Relaxed surfaces of Bi3SnO7 (C2221)

Miller indices refer to the conventional cell with roughly a = 7.9 Å, b = 10.9 Å, c = 7.7 Å. A slab's termination, or an adsorbate's site, needn't be the most stable one. Unless it was free, the lattice is the bulk crystal's, which may come from another functional.

A (011) slab (24 Bi, 56 O and 8 Sn atoms), relaxed in RPBE with the first 44 atoms held:
88
Lattice="7.9762 0 0 0 13.4885 0 0 0 26.2987" pbc="T T F"
O 0 1.725 10.413
O 6.533 12.41 10.431
O 1.67 12.588 10.56
O 3.988 2.307 10.827
O 5.432 5.301 10.944
O 0 9.154 10.9
O 2.318 5.482 11.069
Bi 1.872 3.284 11.397
Bi 6.105 3.168 11.56
Bi 0.377 6.709 11.558
Sn 4.027 6.709 11.558
Bi 6.105 10.251 11.555
Bi 3.612 13.453 11.558
Sn 7.937 13.453 11.558
Bi 1.872 10.135 11.719
O 2.318 7.937 12.046
O 0 4.264 12.216
O 5.432 8.117 12.171
O 3.988 11.111 12.289
O 1.67 0.831 12.555
O 6.533 1.008 12.685
O 0 11.693 12.702
O 2.545 3.406 13.614
O 3.988 6.21 13.597
O 5.658 3.584 13.743
O 0 6.792 14.01
O 3.988 0.15 14.083
O 1.443 9.786 14.128
O 6.306 9.966 14.253
Bi 5.86 7.768 14.58
Bi 2.116 1.247 14.738
Sn 3.949 4.449 14.741
Bi 7.6 4.449 14.741
Bi 2.116 7.652 14.744
Sn 0.039 11.194 14.741
Bi 4.365 11.194 14.741
Bi 5.86 1.131 14.902
O 6.306 12.421 15.229
O 3.988 8.749 15.399
O 1.443 12.602 15.354
O 0 2.107 15.472
O 5.658 5.315 15.739
O 3.988 2.689 15.885
O 2.545 5.493 15.868
O 3.672 10.975 7.249
O 2.518 8.01 7.296
O 5.694 8.259 7.367
O 6.617 0.872 7.693
O 1.777 0.706 7.869
O 0.297 11.439 7.972
O 4.066 4.511 8.055
Sn 3.984 9.105 8.213
Bi 6.104 12.368 8.28
Sn 0.133 1.985 8.42
Bi 3.661 2.287 8.432
Bi 2.289 6.168 8.355
Bi 7.512 8.938 8.375
Bi 2.248 12.065 8.455
O 1.737 3.248 8.707
O 6.788 3.56 8.736
Bi 5.874 5.477 8.671
O 0.182 6.873 9.219
O 4.024 13.129 9.17
O 5.677 9.841 9.42
O 3.873 7.244 9.518
O 2.637 10.11 9.576
O 6.625 7.793 16.722
O 7.861 10.659 16.781
O 1.689 8.062 16.878
O 0.036 4.774 17.128
O 4.17 11.03 17.08
O 2.8 0.855 17.562
O 5.725 1.166 17.591
Bi 1.886 12.426 17.628
Bi 6.237 5.838 17.844
Bi 7.649 2.128 17.867
Sn 4.121 2.43 17.879
Bi 3.524 8.965 17.923
Bi 6.277 11.735 17.943
Bi 2.116 5.535 18.019
Sn 7.973 8.798 18.086
O 0.078 13.392 18.244
O 4.285 6.464 18.327
O 5.765 3.709 18.43
O 2.629 3.542 18.605
O 1.706 9.644 18.932
O 7.66 6.928 19.049
O 6.506 9.893 19.003

A (011) slab (24 Bi, 56 O and 8 Sn atoms), relaxed in RPBE with the first 63 atoms held:
88
Lattice="7.9762 0 0 0 13.4885 0 0 0 26.2987" pbc="T T F"
O 2.518 8.01 6.046
O 3.672 10.975 5.999
O 5.694 8.259 6.117
O 6.617 0.872 6.444
O 1.777 0.706 6.619
O 0.297 11.439 6.722
O 4.066 4.511 6.805
Sn 3.984 9.105 6.963
Bi 6.104 12.368 7.03
Bi 2.289 6.168 7.105
Bi 7.512 8.938 7.125
Sn 0.133 1.985 7.17
Bi 3.661 2.287 7.182
Bi 2.248 12.065 7.205
Bi 5.874 5.477 7.421
O 1.737 3.249 7.457
O 6.788 3.56 7.486
O 4.024 13.129 7.92
O 0.182 6.873 7.969
O 5.677 9.841 8.17
O 3.873 7.244 8.268
O 2.637 10.11 8.326
O 0 1.725 9.163
O 6.533 12.41 9.181
O 1.67 12.588 9.31
O 3.988 2.307 9.577
O 0 9.154 9.65
O 5.432 5.301 9.694
O 2.318 5.482 9.819
Bi 1.872 3.284 10.147
Bi 6.105 3.168 10.31
Bi 0.377 6.709 10.308
Sn 4.027 6.709 10.308
Bi 6.105 10.251 10.305
Bi 3.612 13.453 10.308
Sn 7.937 13.453 10.308
Bi 1.872 10.135 10.469
O 2.318 7.937 10.796
O 5.432 8.117 10.921
O 0 4.264 10.966
O 3.988 11.111 11.039
O 1.67 0.831 11.305
O 6.533 1.008 11.435
O 0 11.693 11.452
O 3.988 6.21 12.347
O 2.545 3.406 12.364
O 5.658 3.584 12.493
O 3.988 0.15 12.833
O 0 6.792 12.76
O 1.443 9.786 12.878
O 6.306 9.966 13.003
Bi 5.86 7.768 13.33
Bi 2.116 1.247 13.488
Sn 3.949 4.449 13.491
Bi 7.6 4.449 13.491
Bi 2.116 7.652 13.494
Sn 0.039 11.194 13.491
Bi 4.365 11.194 13.491
Bi 5.86 1.131 13.652
O 6.306 12.421 13.979
O 3.988 8.749 14.149
O 1.443 12.602 14.104
O 0 2.107 14.222
O 5.681 5.381 14.446
O 4.045 2.729 14.573
O 2.552 5.435 14.634
O 6.629 7.816 15.468
O 7.876 10.67 15.537
O 1.695 8.045 15.636
O 4.188 11.033 15.832
O 0.035 4.788 15.871
O 2.793 0.878 16.136
O 5.711 1.17 16.354
Bi 1.882 12.445 16.354
Bi 7.645 2.135 16.608
Sn 4.116 2.445 16.574
Bi 6.236 5.858 16.575
Bi 3.528 8.958 16.677
Bi 6.272 11.729 16.696
Bi 2.113 5.523 16.767
Sn 0.005 8.801 16.84
O 0.093 13.424 16.984
O 5.747 3.735 17.128
O 4.283 6.476 17.063
O 2.618 3.513 17.34
O 1.713 9.635 17.689
O 7.652 6.93 17.796
O 6.508 9.89 17.753

A (011) slab with C added as an adsorbate (24 Bi, 1 C, 56 O and 8 Sn atoms), relaxed in RPBE with the first 63 atoms held:
89
Lattice="7.9762 0 0 0 13.4885 0 0 0 26.2987" pbc="T T F"
O 2.518 8.01 6.046
O 3.672 10.975 5.999
O 5.694 8.259 6.117
O 6.617 0.872 6.444
O 1.777 0.706 6.619
O 0.297 11.439 6.722
O 4.066 4.511 6.805
Sn 3.984 9.105 6.963
Bi 6.104 12.368 7.03
Bi 2.289 6.168 7.105
Bi 7.512 8.938 7.125
Sn 0.133 1.985 7.17
Bi 3.661 2.287 7.182
Bi 2.248 12.065 7.205
Bi 5.874 5.477 7.421
O 1.737 3.249 7.457
O 6.788 3.56 7.486
O 4.024 13.129 7.92
O 0.182 6.873 7.969
O 5.677 9.841 8.17
O 3.873 7.244 8.268
O 2.637 10.11 8.326
O 0 1.725 9.163
O 6.533 12.41 9.181
O 1.67 12.588 9.31
O 3.988 2.307 9.577
O 0 9.154 9.65
O 5.432 5.301 9.694
O 2.318 5.482 9.819
Bi 1.872 3.284 10.147
Bi 6.105 3.168 10.31
Bi 0.377 6.709 10.308
Sn 4.027 6.709 10.308
Bi 6.105 10.251 10.305
Bi 3.612 13.453 10.308
Sn 7.937 13.453 10.308
Bi 1.872 10.135 10.469
O 2.318 7.937 10.796
O 5.432 8.117 10.921
O 0 4.264 10.966
O 3.988 11.111 11.039
O 1.67 0.831 11.305
O 6.533 1.008 11.435
O 0 11.693 11.452
O 3.988 6.21 12.347
O 2.545 3.406 12.364
O 5.658 3.584 12.493
O 3.988 0.15 12.833
O 0 6.792 12.76
O 1.443 9.786 12.878
O 6.306 9.966 13.003
Bi 5.86 7.768 13.33
Bi 2.116 1.247 13.488
Sn 3.949 4.449 13.491
Bi 7.6 4.449 13.491
Bi 2.116 7.652 13.494
Sn 0.039 11.194 13.491
Bi 4.365 11.194 13.491
Bi 5.86 1.131 13.652
O 6.306 12.421 13.979
O 3.988 8.749 14.149
O 1.443 12.602 14.104
O 0 2.107 14.222
O 5.751 5.314 14.591
O 4.035 2.736 14.682
O 2.588 5.385 14.731
O 6.636 7.99 15.605
O 7.88 10.719 15.567
O 1.71 7.989 15.748
O 4.227 10.985 15.911
O 0.054 4.79 16.166
Bi 1.875 12.312 16.341
O 3.362 0.455 16.466
Bi 7.951 2.189 16.569
Sn 3.993 2.308 16.646
Bi 6.429 6.138 16.59
Bi 3.6 8.977 16.573
Bi 6.257 11.77 16.724
Bi 2.207 5.527 16.819
O 0.106 0.033 16.878
Sn 0.137 8.954 16.908
O 5.893 2.395 17.188
O 2.484 3.393 17.331
O 4.529 6.027 17.344
O 1.878 9.912 17.562
O 7.82 7.109 17.899
O 6.67 10.055 17.879
C 4.11 1.748 20.347
O 4.378 2.006 21.423

A (011) slab with C added as an adsorbate (24 Bi, 1 C, 56 O and 8 Sn atoms), relaxed in RPBE with the first 63 atoms held:
89
Lattice="7.9762 0 0 0 13.4885 0 0 0 26.2987" pbc="T T F"
O 2.518 8.01 6.046
O 3.672 10.975 5.999
O 5.694 8.259 6.117
O 6.617 0.872 6.444
O 1.777 0.706 6.619
O 0.297 11.439 6.722
O 4.066 4.511 6.805
Sn 3.984 9.105 6.963
Bi 6.104 12.368 7.03
Bi 2.289 6.168 7.105
Bi 7.512 8.938 7.125
Sn 0.133 1.985 7.17
Bi 3.661 2.287 7.182
Bi 2.248 12.065 7.205
Bi 5.874 5.477 7.421
O 1.737 3.249 7.457
O 6.788 3.56 7.486
O 4.024 13.129 7.92
O 0.182 6.873 7.969
O 5.677 9.841 8.17
O 3.873 7.244 8.268
O 2.637 10.11 8.326
O 0 1.725 9.163
O 6.533 12.41 9.181
O 1.67 12.588 9.31
O 3.988 2.307 9.577
O 0 9.154 9.65
O 5.432 5.301 9.694
O 2.318 5.482 9.819
Bi 1.872 3.284 10.147
Bi 6.105 3.168 10.31
Bi 0.377 6.709 10.308
Sn 4.027 6.709 10.308
Bi 6.105 10.251 10.305
Bi 3.612 13.453 10.308
Sn 7.937 13.453 10.308
Bi 1.872 10.135 10.469
O 2.318 7.937 10.796
O 5.432 8.117 10.921
O 0 4.264 10.966
O 3.988 11.111 11.039
O 1.67 0.831 11.305
O 6.533 1.008 11.435
O 0 11.693 11.452
O 3.988 6.21 12.347
O 2.545 3.406 12.364
O 5.658 3.584 12.493
O 3.988 0.15 12.833
O 0 6.792 12.76
O 1.443 9.786 12.878
O 6.306 9.966 13.003
Bi 5.86 7.768 13.33
Bi 2.116 1.247 13.488
Sn 3.949 4.449 13.491
Bi 7.6 4.449 13.491
Bi 2.116 7.652 13.494
Sn 0.039 11.194 13.491
Bi 4.365 11.194 13.491
Bi 5.86 1.131 13.652
O 6.306 12.421 13.979
O 3.988 8.749 14.149
O 1.443 12.602 14.104
O 0 2.107 14.222
O 5.708 5.288 14.582
O 4.053 2.77 14.745
O 2.603 5.417 14.703
O 6.68 7.969 15.561
O 7.974 10.795 15.596
O 1.738 7.933 15.833
O 0.092 4.927 15.912
O 4.298 11.174 15.868
Bi 1.784 12.028 16.349
Bi 3.714 8.865 16.506
Bi 7.83 2.095 16.58
Bi 6.338 6.058 16.603
O 5.738 1.4 16.683
Sn 4.464 2.971 16.708
Bi 6.206 11.805 16.746
Bi 2.044 5.568 16.768
Sn 0.076 8.881 16.912
O 0.356 0.057 17.002
O 4.364 6.677 17.035
O 2.647 3.38 17.335
O 5.879 4.144 17.508
O 1.745 10.009 17.513
O 6.506 9.97 17.753
O 7.751 7.049 17.901
O 4.034 12.229 19.969
C 3.854 11.895 21.045

A (011) slab with C added as an adsorbate (24 Bi, 1 C, 56 O and 8 Sn atoms), relaxed in RPBE with the first 63 atoms held:
89
Lattice="7.9762 0 0 0 13.4885 0 0 0 26.2987" pbc="T T F"
O 2.518 8.01 6.046
O 3.672 10.975 5.999
O 5.694 8.259 6.117
O 6.617 0.872 6.444
O 1.777 0.706 6.619
O 0.297 11.439 6.722
O 4.066 4.511 6.805
Sn 3.984 9.105 6.963
Bi 6.104 12.368 7.03
Bi 2.289 6.168 7.105
Bi 7.512 8.938 7.125
Sn 0.133 1.985 7.17
Bi 3.661 2.287 7.182
Bi 2.248 12.065 7.205
Bi 5.874 5.477 7.421
O 1.737 3.249 7.457
O 6.788 3.56 7.486
O 4.024 13.129 7.92
O 0.182 6.873 7.969
O 5.677 9.841 8.17
O 3.873 7.244 8.268
O 2.637 10.11 8.326
O 0 1.725 9.163
O 6.533 12.41 9.181
O 1.67 12.588 9.31
O 3.988 2.307 9.577
O 0 9.154 9.65
O 5.432 5.301 9.694
O 2.318 5.482 9.819
Bi 1.872 3.284 10.147
Bi 6.105 3.168 10.31
Bi 0.377 6.709 10.308
Sn 4.027 6.709 10.308
Bi 6.105 10.251 10.305
Bi 3.612 13.453 10.308
Sn 7.937 13.453 10.308
Bi 1.872 10.135 10.469
O 2.318 7.937 10.796
O 5.432 8.117 10.921
O 0 4.264 10.966
O 3.988 11.111 11.039
O 1.67 0.831 11.305
O 6.533 1.008 11.435
O 0 11.693 11.452
O 3.988 6.21 12.347
O 2.545 3.406 12.364
O 5.658 3.584 12.493
O 3.988 0.15 12.833
O 0 6.792 12.76
O 1.443 9.786 12.878
O 6.306 9.966 13.003
Bi 5.86 7.768 13.33
Bi 2.116 1.247 13.488
Sn 3.949 4.449 13.491
Bi 7.6 4.449 13.491
Bi 2.116 7.652 13.494
Sn 0.039 11.194 13.491
Bi 4.365 11.194 13.491
Bi 5.86 1.131 13.652
O 6.306 12.421 13.979
O 3.988 8.749 14.149
O 1.443 12.602 14.104
O 0 2.107 14.222
O 4.018 2.683 14.585
O 5.611 5.326 14.584
O 2.457 5.393 14.589
O 7.86 10.735 15.513
O 1.699 8.112 15.659
O 3.988 11.047 15.789
O 7.909 4.406 15.873
O 6.806 7.725 15.871
O 5.801 1.102 15.999
Bi 1.934 12.333 16.404
O 2.882 0.744 16.532
Sn 4.136 2.307 16.594
Bi 7.6 2.303 16.628
Bi 3.569 8.956 16.613
Bi 2.077 5.449 16.72
Bi 6.047 5.737 16.719
Sn 0.099 9.076 16.729
Bi 6.346 11.907 16.798
O 4.002 6.468 16.982
O 0.08 13.14 17.233
O 2.68 3.514 17.283
O 5.718 3.347 17.391
O 1.781 9.748 17.695
O 6.67 10.034 17.849
O 0.121 7.246 20.296
C 0.32 7.798 21.274

A (011) slab with N added as an adsorbate (24 Bi, 1 N, 56 O and 8 Sn atoms), relaxed in RPBE with the first 63 atoms held:
89
Lattice="7.9762 0 0 0 13.4885 0 0 0 26.2987" pbc="T T F"
O 2.518 8.01 6.046
O 3.672 10.975 5.999
O 5.694 8.259 6.117
O 6.617 0.872 6.444
O 1.777 0.706 6.619
O 0.297 11.439 6.722
O 4.066 4.511 6.805
Sn 3.984 9.105 6.963
Bi 6.104 12.368 7.03
Bi 2.289 6.168 7.105
Bi 7.512 8.938 7.125
Sn 0.133 1.985 7.17
Bi 3.661 2.287 7.182
Bi 2.248 12.065 7.205
Bi 5.874 5.477 7.421
O 1.737 3.249 7.457
O 6.788 3.56 7.486
O 4.024 13.129 7.92
O 0.182 6.873 7.969
O 5.677 9.841 8.17
O 3.873 7.244 8.268
O 2.637 10.11 8.326
O 0 1.725 9.163
O 6.533 12.41 9.181
O 1.67 12.588 9.31
O 3.988 2.307 9.577
O 0 9.154 9.65
O 5.432 5.301 9.694
O 2.318 5.482 9.819
Bi 1.872 3.284 10.147
Bi 6.105 3.168 10.31
Bi 0.377 6.709 10.308
Sn 4.027 6.709 10.308
Bi 6.105 10.251 10.305
Bi 3.612 13.453 10.308
Sn 7.937 13.453 10.308
Bi 1.872 10.135 10.469
O 2.318 7.937 10.796
O 5.432 8.117 10.921
O 0 4.264 10.966
O 3.988 11.111 11.039
O 1.67 0.831 11.305
O 6.533 1.008 11.435
O 0 11.693 11.452
O 3.988 6.21 12.347
O 2.545 3.406 12.364
O 5.658 3.584 12.493
O 3.988 0.15 12.833
O 0 6.792 12.76
O 1.443 9.786 12.878
O 6.306 9.966 13.003
Bi 5.86 7.768 13.33
Bi 2.116 1.247 13.488
Sn 3.949 4.449 13.491
Bi 7.6 4.449 13.491
Bi 2.116 7.652 13.494
Sn 0.039 11.194 13.491
Bi 4.365 11.194 13.491
Bi 5.86 1.131 13.652
O 6.306 12.421 13.979
O 3.988 8.749 14.149
O 1.443 12.602 14.104
O 0 2.107 14.222
O 4.022 2.7 14.568
O 5.644 5.285 14.579
O 2.467 5.39 14.605
O 7.882 10.745 15.548
O 6.279 8.05 15.817
O 1.636 8.314 15.841
O 4.47 10.957 15.807
O 7.969 4.468 15.863
O 5.782 1.098 16.125
O 2.884 0.732 16.166
Bi 1.919 12.362 16.299
Bi 4.081 8.755 16.382
Bi 7.662 2.218 16.573
Sn 4.12 2.306 16.551
Bi 2.049 5.4 16.728
Sn 7.879 8.948 16.708
Bi 6.061 5.568 16.751
Bi 6.347 11.935 16.796
O 4.029 6.46 16.876
O 0.199 13.342 16.978
O 2.627 3.416 17.292
O 5.667 3.445 17.317
O 6.965 10.195 17.98
O 0.109 7.418 18.23
N 0.805 7.87 19.371
O 0.896 7.022 20.21

A (011) slab with N added as an adsorbate (24 Bi, 1 N, 56 O and 8 Sn atoms), relaxed in RPBE with the first 63 atoms held:
89
Lattice="7.9762 0 0 0 13.4885 0 0 0 26.2987" pbc="T T F"
O 2.518 8.01 6.046
O 3.672 10.975 5.999
O 5.694 8.259 6.117
O 6.617 0.872 6.444
O 1.777 0.706 6.619
O 0.297 11.439 6.722
O 4.066 4.511 6.805
Sn 3.984 9.105 6.963
Bi 6.104 12.368 7.03
Bi 2.289 6.168 7.105
Bi 7.512 8.938 7.125
Sn 0.133 1.985 7.17
Bi 3.661 2.287 7.182
Bi 2.248 12.065 7.205
Bi 5.874 5.477 7.421
O 1.737 3.249 7.457
O 6.788 3.56 7.486
O 4.024 13.129 7.92
O 0.182 6.873 7.969
O 5.677 9.841 8.17
O 3.873 7.244 8.268
O 2.637 10.11 8.326
O 0 1.725 9.163
O 6.533 12.41 9.181
O 1.67 12.588 9.31
O 3.988 2.307 9.577
O 0 9.154 9.65
O 5.432 5.301 9.694
O 2.318 5.482 9.819
Bi 1.872 3.284 10.147
Bi 6.105 3.168 10.31
Bi 0.377 6.709 10.308
Sn 4.027 6.709 10.308
Bi 6.105 10.251 10.305
Bi 3.612 13.453 10.308
Sn 7.937 13.453 10.308
Bi 1.872 10.135 10.469
O 2.318 7.937 10.796
O 5.432 8.117 10.921
O 0 4.264 10.966
O 3.988 11.111 11.039
O 1.67 0.831 11.305
O 6.533 1.008 11.435
O 0 11.693 11.452
O 3.988 6.21 12.347
O 2.545 3.406 12.364
O 5.658 3.584 12.493
O 3.988 0.15 12.833
O 0 6.792 12.76
O 1.443 9.786 12.878
O 6.306 9.966 13.003
Bi 5.86 7.768 13.33
Bi 2.116 1.247 13.488
Sn 3.949 4.449 13.491
Bi 7.6 4.449 13.491
Bi 2.116 7.652 13.494
Sn 0.039 11.194 13.491
Bi 4.365 11.194 13.491
Bi 5.86 1.131 13.652
O 6.306 12.421 13.979
O 3.988 8.749 14.149
O 1.443 12.602 14.104
O 0 2.107 14.222
O 4.019 2.651 14.642
O 5.627 5.334 14.576
O 2.49 5.387 14.607
O 7.772 10.746 15.568
O 1.739 8.02 15.702
O 7.964 4.483 15.845
O 4.145 11.087 15.758
O 6.695 7.896 15.861
O 5.87 1.015 16.032
Bi 1.991 12.33 16.449
Bi 3.66 8.993 16.503
Bi 6.284 12.363 16.515
Bi 7.703 2.392 16.589
Sn 0.209 9.04 16.639
Sn 4.134 2.272 16.661
Bi 2.102 5.442 16.732
Bi 6.062 5.775 16.703
O 3.28 0.514 17.016
O 4.033 6.466 16.985
O 0.137 13.325 17.062
O 2.588 3.428 17.23
O 5.74 3.364 17.278
O 1.85 9.997 17.454
O 6.858 9.743 18.454
O 7.923 7.927 18.751
N 7.139 8.784 19.249

A (011) slab with N added as an adsorbate (24 Bi, 1 N, 56 O and 8 Sn atoms), relaxed in RPBE with the first 63 atoms held:
89
Lattice="7.9762 0 0 0 13.4885 0 0 0 26.2987" pbc="T T F"
O 2.518 8.01 6.046
O 3.672 10.975 5.999
O 5.694 8.259 6.117
O 6.617 0.872 6.444
O 1.777 0.706 6.619
O 0.297 11.439 6.722
O 4.066 4.511 6.805
Sn 3.984 9.105 6.963
Bi 6.104 12.368 7.03
Bi 2.289 6.168 7.105
Bi 7.512 8.938 7.125
Sn 0.133 1.985 7.17
Bi 3.661 2.287 7.182
Bi 2.248 12.065 7.205
Bi 5.874 5.477 7.421
O 1.737 3.249 7.457
O 6.788 3.56 7.486
O 4.024 13.129 7.92
O 0.182 6.873 7.969
O 5.677 9.841 8.17
O 3.873 7.244 8.268
O 2.637 10.11 8.326
O 0 1.725 9.163
O 6.533 12.41 9.181
O 1.67 12.588 9.31
O 3.988 2.307 9.577
O 0 9.154 9.65
O 5.432 5.301 9.694
O 2.318 5.482 9.819
Bi 1.872 3.284 10.147
Bi 6.105 3.168 10.31
Bi 0.377 6.709 10.308
Sn 4.027 6.709 10.308
Bi 6.105 10.251 10.305
Bi 3.612 13.453 10.308
Sn 7.937 13.453 10.308
Bi 1.872 10.135 10.469
O 2.318 7.937 10.796
O 5.432 8.117 10.921
O 0 4.264 10.966
O 3.988 11.111 11.039
O 1.67 0.831 11.305
O 6.533 1.008 11.435
O 0 11.693 11.452
O 3.988 6.21 12.347
O 2.545 3.406 12.364
O 5.658 3.584 12.493
O 3.988 0.15 12.833
O 0 6.792 12.76
O 1.443 9.786 12.878
O 6.306 9.966 13.003
Bi 5.86 7.768 13.33
Bi 2.116 1.247 13.488
Sn 3.949 4.449 13.491
Bi 7.6 4.449 13.491
Bi 2.116 7.652 13.494
Sn 0.039 11.194 13.491
Bi 4.365 11.194 13.491
Bi 5.86 1.131 13.652
O 6.306 12.421 13.979
O 3.988 8.749 14.149
O 1.443 12.602 14.104
O 0 2.107 14.222
O 4.024 2.703 14.577
O 5.649 5.275 14.592
O 2.515 5.429 14.62
O 7.904 10.767 15.584
O 1.412 8.037 15.744
O 6.29 7.977 15.699
O 4.368 11.077 15.757
O 0.017 4.437 15.853
O 2.794 0.8 16.217
O 5.745 1.05 16.183
Bi 1.914 12.379 16.315
Bi 4.388 8.865 16.496
Bi 7.691 2.244 16.553
Sn 4.104 2.322 16.56
Sn 7.85 8.969 16.626
Bi 2.11 5.502 16.734
Bi 6.09 5.544 16.745
Bi 6.253 12.052 16.66
O 4.095 6.459 16.99
O 0.162 13.314 16.985
O 5.704 3.438 17.281
O 2.678 3.498 17.319
O 6.268 9.87 17.607
O 1.272 9.667 18.424
O 0.279 7.8 18.662
N 1.055 8.662 19.173

A (011) slab (24 Bi, 56 O and 8 Sn atoms), relaxed in r2SCAN with the first 44 atoms held:
88
Lattice="7.8043 0 0 0 13.215 0 0 0 26.0843" pbc="T T F"
O 2.494 7.762 9.107
O 3.902 10.486 9.103
O 5.545 7.931 9.244
O 0 11.087 9.531
O 1.408 0.768 9.65
O 3.902 4.544 9.577
O 6.161 0.953 9.765
Bi 5.735 12.013 10.08
Sn 0.028 2.16 10.232
Bi 4.239 2.16 10.232
Bi 2.069 5.626 10.237
Sn 3.874 8.767 10.232
Bi 7.468 8.767 10.232
Bi 2.069 11.908 10.227
Bi 5.735 5.521 10.384
O 6.161 3.367 10.699
O 1.408 3.551 10.814
O 0 6.447 10.932
O 3.902 12.99 10.887
O 5.545 9.603 11.22
O 3.902 7.048 11.361
O 2.494 9.772 11.357
O 0 1.655 12.226
O 6.396 12.146 12.229
O 1.643 12.315 12.366
O 3.902 2.256 12.654
O 0 8.928 12.7
O 5.31 5.151 12.772
O 2.259 5.336 12.887
Bi 1.833 3.181 13.202
Bi 5.971 3.077 13.349
Bi 0.336 6.543 13.354
Sn 3.931 6.543 13.354
Bi 5.971 10.009 13.359
Bi 3.566 13.151 13.354
Sn 7.776 13.151 13.354
Bi 1.833 9.905 13.506
O 2.259 7.75 13.821
O 5.31 7.935 13.936
O 0 4.158 14.009
O 3.902 10.83 14.055
O 1.643 0.772 14.342
O 6.396 0.941 14.479
O 0 11.431 14.483
O 7.489 6.359 6.036
O 6.315 3.488 6.093
O 1.672 3.68 6.15
O 2.529 9.697 6.49
O 5.609 9.452 6.618
O 4.179 6.788 6.765
O 0.119 13.184 6.878
Sn 0 4.509 6.976
Bi 2.031 7.702 7.003
Bi 6.104 1.63 7.058
Bi 3.483 4.374 7.112
Bi 6.092 7.413 7.197
Sn 4.043 10.754 7.152
Bi 7.552 11.045 7.156
Bi 1.859 0.999 7.418
O 5.643 11.952 7.456
O 2.798 12.335 7.537
O 0.029 8.453 7.909
O 4.14 2.315 7.956
O 1.643 5.251 8.147
O 7.682 2.668 8.225
O 6.485 5.489 8.306
O 2.577 3.213 15.282
O 5.544 3.454 15.436
O 3.78 6.034 15.361
O 0.238 6.381 15.631
O 3.933 0.251 15.672
O 6.698 9.585 16.053
O 1.74 9.959 16.138
Bi 5.762 7.704 16.167
Bi 2.192 1.288 16.388
Bi 3.649 10.868 16.429
Sn 0.142 11.163 16.434
Bi 7.384 4.327 16.477
Bi 2.202 7.072 16.531
Bi 5.933 1 16.585
Sn 3.901 4.193 16.607
O 4.02 8.728 16.713
O 0.281 1.909 16.824
O 1.712 12.461 16.965
O 6.436 12.224 17.103
O 5.572 5.02 17.438
O 3.598 2.339 17.544
O 2.415 5.212 17.495

A (011) slab (24 Bi, 56 O and 8 Sn atoms), relaxed in r2SCAN with the first 25 atoms held:
88
Lattice="7.8043 0 0 0 13.215 0 0 0 26.0843" pbc="T T F"
O 7.489 6.359 6.038
O 6.315 3.488 6.096
O 1.672 3.68 6.153
O 2.529 9.697 6.492
O 5.609 9.452 6.621
O 4.179 6.788 6.768
O 0.119 13.184 6.88
Sn 0 4.509 6.979
Bi 2.031 7.702 7.006
Bi 6.104 1.63 7.06
Bi 3.483 4.374 7.115
Bi 6.092 7.413 7.199
Sn 4.043 10.754 7.155
Bi 7.552 11.045 7.158
Bi 1.859 0.999 7.421
O 5.643 11.952 7.458
O 2.798 12.335 7.54
O 0.029 8.453 7.912
O 4.14 2.315 7.959
O 1.643 5.251 8.149
O 7.682 2.668 8.228
O 6.485 5.489 8.308
O 2.494 7.762 9.109
O 3.902 10.486 9.106
O 5.545 7.931 9.246
O 7.604 11.021 9.312
O 1.518 0.896 9.584
O 3.873 4.577 9.557
O 6.197 0.945 9.732
Sn 0.029 2.185 10.21
Bi 4.264 2.182 10.15
Bi 2.039 5.69 10.237
Bi 7.45 8.741 10.194
Bi 2.156 11.882 10.152
Bi 5.755 11.998 10.153
Sn 3.901 8.776 10.251
Bi 5.732 5.527 10.361
O 6.182 3.396 10.692
O 7.692 6.46 10.82
O 3.926 12.948 10.754
O 1.395 3.566 10.907
O 5.529 9.736 11.158
O 2.471 9.754 11.321
O 3.913 7.123 11.468
O 6.509 12.21 12.126
O 0.182 1.684 12.203
O 1.708 12.227 12.383
O 3.573 2.343 12.64
O 7.692 8.967 12.82
O 2.271 5.244 12.93
O 5.335 5.203 12.883
Bi 1.766 3.164 13.107
Sn 0.058 13.171 13.281
Bi 5.832 3.13 13.398
Bi 0.241 6.417 13.43
Sn 3.878 6.521 13.432
Bi 1.799 9.899 13.377
Bi 5.998 10.035 13.527
Bi 3.6 13.126 13.584
O 0.014 4.023 13.813
O 2.147 7.618 14.001
O 5.268 7.921 14.095
O 1.673 0.927 14.243
O 0.074 11.457 14.379
O 6.442 0.812 14.495
O 3.509 11.188 14.673
O 2.506 3.314 15.174
O 5.533 3.582 15.503
O 3.831 6.116 15.457
O 7.664 6.321 15.56
O 3.903 0.55 15.68
O 6.551 9.687 15.793
Bi 5.633 7.79 16.249
Bi 2.109 1.472 16.339
Bi 2.103 7.28 16.424
Sn 7.802 11.245 16.373
Bi 5.949 1.071 16.563
Sn 3.773 4.338 16.645
Bi 7.209 4.461 16.713
O 3.803 8.78 16.677
O 0.207 2.053 16.794
O 1.465 9.999 16.76
Bi 3.347 11.01 16.773
O 1.581 12.641 16.793
O 6.334 12.28 17.114
O 2.244 5.385 17.414
O 3.397 2.535 17.575
O 5.402 5.056 17.633
